Relaxed structures: Fm-3m Rh(100) on I4/mmm Ba4Sb2O(001)

4 cells of Rh(100) on 1 of Ba4Sb2O(001), with [01-1] along [010]; the film is strained by −2.1% and −2.1% in the plane and +1.9% along its normal. The learned potential PET-MAD placed the film on the substrate, for up to three pairs of terminations. DFT then relaxed up to 6 Å on each side of the interface, with the rest of the substrate held and the rest of the film rigid, and the same atoms of each slab alone.

The interface (Ba12O3Rh28Sb6), relaxed in r2SCAN+rVV10:
49
Lattice="5.2513 0 0 0 5.2513 0 0 0 51.2" pbc="T T F"
Ba 0 0.003 6.709
Sb 2.627 2.626 7.276
O 0.005 0.003 9.345
Ba 2.623 0 9.693
Ba 0.003 2.629 9.696
Sb 2.626 2.626 12.33
Ba 0 0 12.93
Ba 2.626 2.626 15.829
Sb 0 0 16.429
Ba 2.626 0 18.937
Ba 0 2.626 18.937
O 2.626 2.626 18.937
Sb 0 0 21.446
Ba 2.626 2.626 22.046
Ba 0 0 24.945
Sb 2.626 2.626 25.544
O 0 5.245 27.668
Ba 2.625 0.001 27.969
Ba 0 2.621 27.966
Ba 5.248 5.226 30.7
Sb 2.621 2.599 30.935
Rh 1.314 1.288 32.999
Rh 3.924 1.288 32.999
Rh 1.313 3.899 32.998
Rh 3.925 3.899 32.999
Rh 5.245 2.593 34.898
Rh 2.619 5.218 34.898
Rh 5.245 5.219 34.856
Rh 2.619 2.593 34.965
Rh 1.304 1.278 36.829
Rh 3.934 1.278 36.829
Rh 1.304 3.908 36.829
Rh 3.934 3.908 36.829
Rh 2.619 2.593 38.759
Rh 5.244 2.593 38.759
Rh 2.619 5.219 38.759
Rh 5.244 5.219 38.759
Rh 1.307 1.28 40.688
Rh 3.933 1.28 40.688
Rh 1.307 3.906 40.688
Rh 3.933 3.906 40.688
Rh 2.622 2.591 42.61
Rh 5.247 2.591 42.61
Rh 2.622 5.216 42.61
Rh 5.247 5.216 42.61
Rh 1.312 1.278 44.475
Rh 3.937 1.278 44.475
Rh 1.312 3.903 44.475
Rh 3.937 3.903 44.475

The strained slab of Fm-3m Rh(100) alone (Rh28), relaxed in r2SCAN+rVV10:
28
Lattice="5.2513 0 0 0 5.2513 0 0 0 25.6" pbc="T T F"
Rh 1.308 1.275 7.084
Rh 3.933 1.274 7.083
Rh 1.306 3.901 7.084
Rh 3.932 3.9 7.084
Rh 2.617 2.588 8.949
Rh 5.242 2.588 8.949
Rh 2.616 5.213 8.95
Rh 5.242 5.213 8.95
Rh 1.302 1.277 10.873
Rh 3.928 1.277 10.874
Rh 1.302 3.902 10.874
Rh 3.928 3.902 10.874
Rh 2.614 2.591 12.801
Rh 5.24 2.591 12.801
Rh 2.614 5.216 12.801
Rh 5.24 5.216 12.801
Rh 1.303 1.278 14.73
Rh 3.928 1.278 14.73
Rh 1.303 3.903 14.73
Rh 3.928 3.903 14.73
Rh 2.617 2.588 16.652
Rh 5.243 2.588 16.652
Rh 2.617 5.214 16.652
Rh 5.243 5.214 16.652
Rh 1.307 1.275 18.517
Rh 3.933 1.275 18.517
Rh 1.307 3.901 18.517
Rh 3.933 3.901 18.517
